Relaxed structures from a DFT study of Cr on Al's site at the 1/2⟨110⟩ edge dislocation in Al (Fm-3m)

They can include metastable forms and reference structures, such as a clean host or a free molecule. Learned potentials proposed many of the starting structures, and made any amorphous part.

The defect in the dipole's cell (Al743Cr, net moment 1.9 μB), relaxed in PBEsol with the first 506 atoms held:
744
Lattice="44.2214 0 0 0.0733 27.8419 2.4589 0 0 9.8355" pbc="T T T"
Al 5.705 1.381 0.748
Al 17.616 1.38 0.744
Al 8.663 1.494 0.717
Al 11.652 1.538 0.703
Al 14.649 1.497 0.713
Al 41.128 0.952 0.814
Al 44.054 1.094 0.795
Al 2.763 1.239 0.775
Al 20.571 1.227 0.774
Al 29.549 7.71 0.784
Al 32.38 7.662 0.786
Al 35.214 7.672 0.785
Al 38.047 7.735 0.78
Al 26.724 7.805 0.781
Al 40.875 7.838 0.775
Al 23.913 7.932 0.781
Al 43.688 7.966 0.775
Al 2.254 8.104 0.787
Al 21.132 8.079 0.795
Al 18.395 8.247 0.841
Al 4.997 8.258 0.827
Al 7.69 8.405 0.917
Al 15.707 8.394 0.939
Al 10.361 8.413 1.019
Al 13.035 8.398 1.031
Al 7.086 3.719 1.524
Al 16.238 3.718 1.517
Al 10.112 3.793 1.476
Al 13.195 3.79 1.47
Al 39.597 3.172 1.621
Al 42.499 3.298 1.605
Al 1.188 3.435 1.587
Al 22.164 3.411 1.589
Al 4.118 3.578 1.564
Al 19.221 3.568 1.561
Al 30.992 10.008 1.591
Al 33.796 9.988 1.591
Al 36.602 10.023 1.591
Al 28.193 10.083 1.593
Al 39.405 10.11 1.591
Al 25.406 10.202 1.598
Al 42.198 10.234 1.595
Al 0.751 10.38 1.605
Al 22.637 10.352 1.61
Al 3.505 10.539 1.625
Al 19.889 10.521 1.634
Al 41.995 17.297 1.618
Al 0.529 17.454 1.637
Al 3.306 17.599 1.646
Al 20.097 17.596 1.641
Al 6.101 17.719 1.649
Al 17.312 17.719 1.646
Al 8.904 17.8 1.65
Al 11.71 17.828 1.65
Al 14.514 17.8 1.649
Al 6.241 10.697 1.658
Al 17.155 10.689 1.668
Al 8.977 10.79 1.696
Al 11.7 10.8 1.716
Al 14.421 10.78 1.704
Al 11.655 6.036 2.095
Al 8.524 6.027 2.199
Al 14.783 6.018 2.173
Al 5.454 5.922 2.335
Al 17.883 5.912 2.322
Al 32.364 5.342 2.441
Al 29.497 5.393 2.436
Al 35.23 5.352 2.439
Al 38.097 5.42 2.431
Al 26.625 5.492 2.425
Al 40.967 5.527 2.42
Al 23.745 5.62 2.411
Al 43.842 5.652 2.407
Al 2.512 5.784 2.388
Al 20.845 5.761 2.386
Al 37.968 12.394 2.403
Al 40.745 12.508 2.413
Al 24.095 12.63 2.425
Al 43.51 12.657 2.426
Al 2.047 12.819 2.445
Al 21.346 12.799 2.448
Al 1.468 26.739 2.443
Al 4.394 26.88 2.424
Al 19.069 26.879 2.423
Al 7.321 27.003 2.404
Al 16.133 27.007 2.401
Al 4.802 12.976 2.467
Al 18.598 12.964 2.473
Al 7.563 13.094 2.491
Al 10.326 13.146 2.512
Al 13.083 13.143 2.515
Al 15.841 13.085 2.497
Al 43.249 19.729 2.456
Al 1.818 19.867 2.466
Al 4.633 19.992 2.464
Al 18.784 19.995 2.46
Al 7.463 20.091 2.46
Al 10.297 20.148 2.455
Al 13.13 20.15 2.454
Al 15.961 20.096 2.456
Al 42.76 26.595 2.463
Al 1.297 1.166 3.244
Al 4.233 1.311 3.221
Al 19.095 1.305 3.219
Al 7.181 1.444 3.191
Al 16.135 1.446 3.186
Al 10.153 1.526 3.166
Al 13.155 1.528 3.164
Al 30.964 7.679 3.245
Al 33.797 7.66 3.245
Al 36.631 7.697 3.241
Al 28.135 7.753 3.241
Al 39.463 7.782 3.236
Al 25.316 7.866 3.239
Al 42.284 7.9 3.233
Al 0.865 8.034 3.237
Al 22.517 8.003 3.244
Al 42.077 14.936 3.246
Al 42.591 1.023 3.263
Al 3.632 8.179 3.261
Al 19.757 8.16 3.271
Al 6.349 8.34 3.325
Al 17.047 8.333 3.343
Al 0.611 15.098 3.266
Al 20.027 15.244 3.281
Al 3.373 15.255 3.282
Al 6.145 15.385 3.292
Al 17.263 15.379 3.293
Al 8.927 15.467 3.3
Al 11.709 15.494 3.305
Al 14.488 15.464 3.302
Al 0.233 22.114 3.297
Al 3.112 22.243 3.283
Al 5.983 22.359 3.272
Al 8.851 22.444 3.263
Al 14.583 22.448 3.261
Al 17.453 22.364 3.269
Al 11.717 22.477 3.258
Al 9.027 8.428 3.433
Al 11.697 8.394 3.499
Al 14.37 8.41 3.452
Al 11.652 3.796 3.923
Al 2.65 3.506 4.036
Al 20.697 3.488 4.035
Al 17.735 3.647 4
Al 5.596 3.651 4.005
Al 8.59 3.769 3.958
Al 14.726 3.768 3.95
Al 32.394 9.991 4.05
Al 35.199 9.999 4.049
Al 38.005 10.061 4.05
Al 38.147 3.118 4.088
Al 41.047 3.233 4.072
Al 23.627 3.337 4.059
Al 43.952 3.366 4.055
Al 29.592 10.04 4.051
Al 26.798 10.138 4.054
Al 40.803 10.168 4.051
Al 24.019 10.274 4.062
Al 43.587 10.305 4.057
Al 21.261 10.434 4.079
Al 2.13 10.458 4.072
Al 4.874 10.62 4.099
Al 18.521 10.609 4.109
Al 15.787 10.747 4.146
Al 7.609 10.757 4.136
Al 43.371 17.377 4.088
Al 1.915 17.529 4.102
Al 4.702 17.663 4.107
Al 18.706 17.662 4.103
Al 7.502 17.765 4.108
Al 10.307 17.821 4.109
Al 13.113 17.821 4.108
Al 15.914 17.766 4.107
Al 42.873 24.327 4.119
Al 1.567 24.467 4.101
Al 4.472 24.598 4.084
Al 18.979 24.6 4.082
Al 7.372 24.71 4.068
Al 16.072 24.715 4.065
Al 10.271 24.779 4.057
Al 13.17 24.782 4.056
Al 10.341 10.801 4.169
Al 13.059 10.794 4.173
Al 10.096 6.039 4.586
Al 13.213 6.032 4.57
Al 6.968 5.985 4.738
Al 16.353 5.978 4.715
Al 19.376 5.836 4.822
Al 3.973 5.853 4.828
Al 11.724 27.094 4.846
Al 33.797 5.339 4.899
Al 28.062 5.438 4.89
Al 30.931 5.361 4.898
Al 36.663 5.38 4.894
Al 39.532 5.47 4.885
Al 25.187 5.554 4.878
Al 42.403 5.588 4.873
Al 1.063 5.718 4.858
Al 22.299 5.689 4.859
Al 39.358 12.445 4.867
Al 42.129 12.58 4.878
Al 0.669 12.738 4.894
Al 22.72 12.714 4.894
Al 3.424 12.899 4.914
Al 19.973 12.884 4.919
Al 6.181 13.042 4.938
Al 17.221 13.032 4.944
Al 0.419 19.799 4.922
Al 3.223 19.931 4.925
Al 6.047 20.046 4.921
Al 17.374 20.05 4.917
Al 8.88 20.126 4.916
Al 14.546 20.129 4.914
Al 11.713 20.156 4.913
Al 41.292 26.522 4.933
Al 44.226 26.667 4.911
Al 2.931 26.811 4.892
Al 20.538 26.804 4.893
Al 5.857 26.946 4.872
Al 17.601 26.947 4.871
Al 8.787 27.05 4.854
Al 14.664 27.054 4.852
Al 8.945 13.128 4.961
Al 14.462 13.121 4.967
Al 11.705 13.151 4.976
Al 8.663 1.494 5.635
Al 11.652 1.538 5.621
Al 14.649 1.497 5.631
Al 41.128 0.952 5.732
Al 44.054 1.094 5.713
Al 2.763 1.239 5.692
Al 20.571 1.227 5.692
Al 5.705 1.381 5.666
Al 17.616 1.38 5.662
Al 29.549 7.71 5.702
Al 32.38 7.662 5.704
Al 35.214 7.672 5.702
Al 38.047 7.735 5.698
Al 26.724 7.805 5.698
Al 40.875 7.838 5.693
Al 23.913 7.932 5.698
Al 43.688 7.966 5.693
Al 2.254 8.104 5.704
Al 21.132 8.079 5.712
Al 4.997 8.258 5.745
Al 40.7 14.858 5.694
Al 43.454 15.017 5.716
Al 1.99 15.178 5.734
Al 21.405 15.164 5.73
Al 4.758 15.325 5.746
Al 18.647 15.317 5.747
Al 1.674 22.179 5.749
Al 4.548 22.304 5.736
Al 18.89 22.308 5.734
Al 7.418 22.407 5.726
Al 16.018 22.412 5.723
Al 10.284 22.468 5.719
Al 13.15 22.47 5.718
Al 18.395 8.247 5.759
Al 7.69 8.405 5.835
Al 7.536 15.433 5.756
Al 15.876 15.428 5.757
Al 10.318 15.488 5.762
Al 13.099 15.486 5.763
Al 43.008 22.048 5.767
Al 10.361 8.413 5.937
Al 13.035 8.397 5.948
Al 15.707 8.394 5.856
Al 7.086 3.719 6.442
Al 16.238 3.718 6.435
Al 10.112 3.792 6.393
Al 13.195 3.789 6.388
Al 39.597 3.172 6.539
Al 42.499 3.298 6.522
Al 1.188 3.435 6.505
Al 22.164 3.411 6.507
Al 4.118 3.578 6.481
Al 19.221 3.568 6.479
Al 30.992 10.008 6.509
Al 33.796 9.988 6.508
Al 36.602 10.023 6.508
Al 28.193 10.083 6.511
Al 39.405 10.11 6.509
Al 25.406 10.202 6.516
Al 42.198 10.234 6.512
Al 0.751 10.38 6.522
Al 22.637 10.352 6.528
Al 3.505 10.539 6.543
Al 41.995 17.297 6.536
Al 5.922 24.658 6.534
Al 17.525 24.662 6.532
Al 8.822 24.752 6.52
Al 11.72 24.79 6.514
Al 14.621 24.756 6.518
Al 19.889 10.521 6.552
Al 6.241 10.697 6.576
Al 17.155 10.689 6.586
Al 8.977 10.79 6.614
Al 11.7 10.8 6.634
Al 14.421 10.78 6.622
Al 0.529 17.454 6.555
Al 3.306 17.599 6.564
Al 20.097 17.596 6.559
Al 6.101 17.719 6.567
Al 17.312 17.719 6.564
Al 8.904 17.8 6.567
Al 11.71 17.828 6.567
Al 14.514 17.8 6.566
Al 0.112 24.398 6.568
Al 3.02 24.534 6.551
Al 11.655 6.036 7.013
Al 8.525 6.027 7.116
Al 14.782 6.018 7.09
Al 17.883 5.912 7.24
Al 38.097 5.42 7.349
Al 26.625 5.492 7.343
Al 40.967 5.527 7.338
Al 23.745 5.62 7.328
Al 43.842 5.652 7.325
Al 2.512 5.784 7.306
Al 20.845 5.761 7.304
Al 5.454 5.922 7.253
Al 37.968 12.394 7.321
Al 40.745 12.508 7.331
Al 24.095 12.63 7.343
Al 43.51 12.657 7.344
Al 4.394 26.88 7.342
Al 19.069 26.879 7.341
Al 7.321 27.003 7.321
Al 16.133 27.007 7.319
Al 10.255 27.081 7.307
Al 13.195 27.084 7.307
Al 32.364 5.342 7.358
Al 29.497 5.393 7.354
Al 35.23 5.352 7.356
Al 2.047 12.819 7.362
Al 21.346 12.799 7.365
Al 4.802 12.976 7.385
Al 18.598 12.964 7.391
Al 7.563 13.094 7.408
Al 10.326 13.146 7.43
Al 13.083 13.143 7.433
Al 15.841 13.085 7.415
Al 43.249 19.729 7.374
Al 1.818 19.867 7.383
Al 4.633 19.992 7.382
Al 18.784 19.995 7.377
Al 7.463 20.091 7.377
Al 10.297 20.148 7.373
Al 13.13 20.15 7.372
Al 15.961 20.096 7.374
Al 42.76 26.595 7.38
Al 1.468 26.739 7.361
Al 4.233 1.311 8.139
Al 19.095 1.305 8.136
Al 7.181 1.444 8.108
Al 16.135 1.446 8.104
Al 10.153 1.526 8.083
Al 13.154 1.528 8.081
Al 42.591 1.023 8.18
Al 1.297 1.166 8.161
Al 30.964 7.68 8.162
Al 33.797 7.66 8.162
Al 36.631 7.697 8.159
Al 28.135 7.753 8.158
Al 39.463 7.782 8.153
Al 25.316 7.866 8.156
Al 42.284 7.9 8.15
Al 0.865 8.034 8.155
Al 22.518 8.003 8.161
Al 3.632 8.179 8.178
Al 19.757 8.159 8.188
Al 6.349 8.34 8.242
Al 42.077 14.936 8.164
Al 0.611 15.098 8.184
Al 20.027 15.244 8.198
Al 3.373 15.255 8.199
Al 6.145 15.385 8.21
Al 17.263 15.379 8.211
Al 8.927 15.467 8.218
Al 11.709 15.494 8.223
Al 14.488 15.464 8.22
Al 0.233 22.114 8.215
Al 3.112 22.243 8.201
Al 5.983 22.359 8.19
Al 8.851 22.444 8.18
Al 14.583 22.448 8.178
Al 17.453 22.364 8.187
Al 11.717 22.477 8.176
Al 17.047 8.334 8.26
Al 9.026 8.428 8.35
Al 11.697 8.394 8.416
Al 14.37 8.41 8.369
Al 11.652 3.796 8.841
Al 17.735 3.647 8.917
Al 5.597 3.651 8.922
Al 8.59 3.769 8.875
Al 14.726 3.768 8.867
Al 38.147 3.118 9.005
Al 41.047 3.233 8.989
Al 23.627 3.337 8.976
Al 43.952 3.366 8.972
Al 2.649 3.506 8.953
Al 20.697 3.488 8.953
Al 29.592 10.04 8.968
Al 32.394 9.991 8.967
Al 35.199 9.999 8.967
Al 26.798 10.138 8.971
Al 38.005 10.061 8.967
Al 40.803 10.168 8.969
Al 24.019 10.274 8.979
Al 43.587 10.305 8.975
Al 21.261 10.434 8.996
Al 2.13 10.458 8.99
Al 4.874 10.62 9.017
Al 18.522 10.609 9.026
Al 43.371 17.377 9.005
Al 1.915 17.529 9.019
Al 4.702 17.663 9.024
Al 18.706 17.662 9.021
Al 7.502 17.765 9.025
Al 10.307 17.821 9.026
Al 13.113 17.821 9.025
Al 15.914 17.766 9.024
Al 42.874 24.327 9.037
Al 1.567 24.467 9.018
Al 4.472 24.598 9.001
Al 18.979 24.6 8.999
Al 7.372 24.71 8.985
Al 16.072 24.715 8.983
Al 10.271 24.779 8.975
Al 13.17 24.782 8.974
Al 15.787 10.747 9.063
Al 7.609 10.757 9.053
Al 10.341 10.801 9.086
Al 13.059 10.794 9.09
Al 10.095 6.039 9.503
Al 13.213 6.032 9.488
Al 16.352 5.978 9.631
Al 19.376 5.836 9.739
Al 3.973 5.853 9.745
Al 6.968 5.985 9.654
Al 33.797 5.339 9.816
Al 28.062 5.438 9.807
Al 30.931 5.361 9.815
Al 36.663 5.38 9.811
Al 39.532 5.47 9.802
Al 25.187 5.554 9.795
Al 42.403 5.588 9.79
Al 1.063 5.718 9.775
Al 22.299 5.689 9.777
Al 39.358 12.445 9.784
Al 42.129 12.58 9.795
Al 0.669 12.738 9.811
Al 22.72 12.714 9.812
Al 3.424 12.899 9.832
Al 19.973 12.884 9.837
Al 0.419 19.799 9.839
Al 3.223 19.932 9.842
Al 6.047 20.046 9.838
Al 17.374 20.05 9.834
Al 8.88 20.126 9.833
Al 14.546 20.129 9.831
Al 11.713 20.156 9.83
Al 44.226 26.667 9.828
Al 2.931 26.811 9.81
Al 20.538 26.804 9.81
Al 5.857 26.946 9.79
Al 17.601 26.948 9.788
Al 8.787 27.05 9.771
Al 11.724 27.094 9.764
Al 14.664 27.054 9.77
Al 6.181 13.042 9.855
Al 17.221 13.032 9.861
Al 8.945 13.128 9.878
Al 14.462 13.122 9.884
Al 11.705 13.151 9.893
Al 41.292 26.522 9.85
Al 40.7 14.858 10.611
Al 43.454 15.017 10.633
Al 21.405 15.164 10.648
Al 7.418 22.407 10.643
Al 16.018 22.412 10.64
Al 10.284 22.468 10.636
Al 13.15 22.47 10.635
Al 1.99 15.178 10.651
Al 4.758 15.325 10.664
Al 18.647 15.317 10.664
Al 7.536 15.433 10.673
Al 15.876 15.428 10.674
Al 10.318 15.488 10.68
Al 13.099 15.486 10.681
Al 43.008 22.048 10.684
Al 1.674 22.179 10.666
Al 4.548 22.304 10.654
Al 18.89 22.308 10.651
Al 17.525 24.662 11.449
Al 8.822 24.751 11.437
Al 11.72 24.79 11.431
Al 14.621 24.756 11.435
Al 0.112 24.398 11.485
Al 3.02 24.534 11.468
Al 5.922 24.658 11.452
Al 10.255 27.081 12.225
Al 13.195 27.084 12.224
Al 38.2 0.82 0.838
Al 26.465 0.901 0.832
Al 23.526 1.057 0.801
Al 32.339 0.735 0.873
Al 35.272 0.737 0.858
Al 29.393 0.794 0.864
Al 33.776 17.044 1.518
Al 36.505 17.046 1.537
Al 31.066 17.102 1.532
Al 33.804 3.032 1.649
Al 27.993 3.137 1.636
Al 30.899 3.055 1.648
Al 36.7 3.072 1.639
Al 25.086 3.259 1.614
Al 28.35 17.132 1.55
Al 39.252 17.134 1.582
Al 25.606 17.257 1.581
Al 22.861 17.441 1.618
Al 32.402 19.506 2.137
Al 35.096 19.44 2.182
Al 29.755 19.545 2.199
Al 37.788 19.424 2.32
Al 27.066 19.522 2.334
Al 32.405 12.33 2.39
Al 35.185 12.338 2.393
Al 29.63 12.378 2.395
Al 26.857 12.481 2.406
Al 40.494 19.576 2.417
Al 24.359 19.715 2.423
Al 22.017 26.722 2.447
Al 21.588 19.868 2.453
Al 36.861 26.32 2.53
Al 27.938 26.392 2.521
Al 39.82 26.45 2.489
Al 24.979 26.543 2.483
Al 30.897 26.321 2.574
Al 33.88 26.275 2.551
Al 22.052 1.141 3.247
Al 31.038 14.703 3.174
Al 33.793 14.676 3.174
Al 36.551 14.706 3.194
Al 28.283 14.77 3.197
Al 39.317 14.791 3.221
Al 25.53 14.909 3.224
Al 33.812 0.738 3.327
Al 27.925 0.85 3.311
Al 30.864 0.764 3.335
Al 36.737 0.773 3.308
Al 39.664 0.883 3.284
Al 24.996 0.978 3.277
Al 22.779 15.078 3.255
Al 41.545 21.979 3.321
Al 23.247 22.108 3.311
Al 20.34 22.247 3.282
Al 38.559 21.84 3.406
Al 26.243 21.944 3.358
Al 35.391 21.792 3.545
Al 29.393 21.877 3.493
Al 32.236 21.82 3.55
Al 32.427 17.036 3.977
Al 35.137 17.044 3.975
Al 29.706 17.075 3.99
Al 37.875 17.08 4.018
Al 26.978 17.186 4.023
Al 32.352 3.034 4.11
Al 35.254 3.046 4.106
Al 29.446 3.089 4.103
Al 26.539 3.196 4.086
Al 40.619 17.215 4.061
Al 24.238 17.355 4.06
Al 21.483 17.524 4.09
Al 24.874 24.283 4.13
Al 21.906 24.458 4.107
Al 33.835 24.021 4.246
Al 36.927 24.044 4.187
Al 27.883 24.129 4.187
Al 39.93 24.18 4.151
Al 30.858 24.111 4.339
Al 33.757 19.468 4.603
Al 31.095 19.411 4.671
Al 36.44 19.41 4.704
Al 28.434 19.5 4.722
Al 39.133 19.494 4.834
Al 25.732 19.626 4.846
Al 33.792 12.329 4.851
Al 28.245 12.427 4.86
Al 31.017 12.355 4.851
Al 36.576 12.361 4.857
Al 25.475 12.55 4.873
Al 41.863 19.655 4.9
Al 22.982 19.796 4.899
Al 20.191 19.936 4.917
Al 23.494 26.633 4.923
Al 32.402 26.32 5.044
Al 35.377 26.287 4.996
Al 29.401 26.372 5.028
Al 38.345 26.378 4.967
Al 26.455 26.466 4.961
Al 29.662 14.735 5.644
Al 32.415 14.688 5.632
Al 35.17 14.686 5.639
Al 23.525 1.06 5.721
Al 37.936 14.738 5.664
Al 26.905 14.83 5.668
Al 24.153 14.99 5.697
Al 32.335 0.738 5.793
Al 35.277 0.747 5.781
Al 29.396 0.796 5.785
Al 38.202 0.824 5.756
Al 26.462 0.907 5.755
Al 40.071 21.907 5.809
Al 24.719 22.028 5.792
Al 21.786 22.18 5.752
Al 37.008 21.794 5.936
Al 27.743 21.879 5.893
Al 30.832 21.809 6.039
Al 33.872 21.793 6.05
Al 33.783 17.039 6.437
Al 31.069 17.052 6.442
Al 25.087 3.26 6.534
Al 36.507 17.043 6.455
Al 28.34 17.114 6.467
Al 39.25 17.135 6.499
Al 25.604 17.26 6.499
Al 22.861 17.441 6.534
Al 33.801 3.031 6.569
Al 27.994 3.137 6.554
Al 30.899 3.054 6.568
Al 36.7 3.074 6.558
Al 38.439 24.106 6.629
Al 26.347 24.201 6.621
Al 41.407 24.253 6.591
Al 23.382 24.375 6.579
Al 20.441 24.531 6.552
Al 35.425 24.025 6.678
Al 29.344 24.07 6.749
Al 32.371 24.044 6.78
Al 35.125 19.416 7.107
Al 32.437 19.463 7.098
Al 29.745 19.439 7.15
Al 37.8 19.421 7.234
Al 32.404 12.333 7.309
Al 35.183 12.338 7.31
Al 29.631 12.381 7.313
Al 26.859 12.483 7.324
Al 27.065 19.525 7.257
Al 40.497 19.575 7.334
Al 24.351 19.709 7.337
Al 21.586 19.867 7.369
Al 36.869 26.332 7.443
Al 39.821 26.447 7.409
Al 24.972 26.552 7.4
Al 22.017 26.72 7.368
Al 30.895 26.322 7.49
Al 33.901 26.301 7.477
Al 27.924 26.407 7.452
Al 31.039 14.701 8.097
Al 33.788 14.683 8.091
Al 36.554 14.698 8.109
Al 28.285 14.774 8.113
Al 39.319 14.789 8.139
Al 25.525 14.899 8.141
Al 30.863 0.745 8.248
Al 33.804 0.727 8.249
Al 27.932 0.84 8.229
Al 36.742 0.777 8.231
Al 39.665 0.884 8.202
Al 24.994 0.979 8.198
Al 22.05 1.142 8.165
Al 22.778 15.076 8.172
Al 41.547 21.979 8.241
Al 23.247 22.103 8.221
Al 20.34 22.247 8.202
Al 38.566 21.839 8.314
Al 26.262 21.934 8.321
Al 29.387 21.806 8.526
Al 35.389 21.773 8.5
Al 32.341 21.806 8.586
Al 35.144 17.023 8.9
Al 29.711 17.089 8.916
Al 32.418 17.055 8.902
Al 37.882 17.071 8.937
Al 26.965 17.16 8.941
Al 32.349 3.031 9.029
Al 35.251 3.043 9.023
Al 29.449 3.087 9.022
Al 26.542 3.193 9.002
Al 40.622 17.213 8.978
Al 24.229 17.347 8.978
Al 21.48 17.521 9.008
Al 21.909 24.455 9.022
Al 36.934 24.045 9.115
Al 27.832 24.126 9.119
Al 39.93 24.178 9.065
Al 24.866 24.283 9.057
Al 30.863 24.023 9.228
Al 33.926 24.056 9.169
Al 33.797 19.411 9.537
Al 36.465 19.397 9.629
Al 31.078 19.527 9.565
Al 28.388 19.433 9.651
Al 33.792 12.332 9.768
Al 28.246 12.427 9.777
Al 31.017 12.351 9.771
Al 36.575 12.361 9.774
Al 25.476 12.551 9.79
Al 39.142 19.492 9.754
Al 25.707 19.613 9.761
Al 41.867 19.656 9.818
Al 22.971 19.789 9.818
Al 20.188 19.937 9.835
Al 23.5 26.632 9.841
Al 29.412 26.337 9.926
Al 32.391 26.288 9.94
Al 35.394 26.304 9.928
Al 38.341 26.379 9.885
Al 26.45 26.469 9.885
Al 29.663 14.747 10.565
Al 32.412 14.698 10.552
Al 35.167 14.687 10.558
Al 37.934 14.739 10.586
Al 26.907 14.833 10.588
Al 24.152 14.987 10.616
Al 40.07 21.909 10.727
Al 24.714 22.022 10.705
Al 21.789 22.179 10.67
Cr 30.861 21.819 10.939
Al 37.022 21.796 10.855
Al 27.908 21.855 10.861
Al 33.767 21.789 10.963
Al 38.442 24.11 11.55
Al 26.386 24.176 11.532
Al 41.403 24.253 11.508
Al 23.381 24.376 11.498
Al 20.444 24.531 11.469
Al 29.428 24.048 11.6
Al 32.296 24.011 11.632
Al 35.386 24.002 11.602
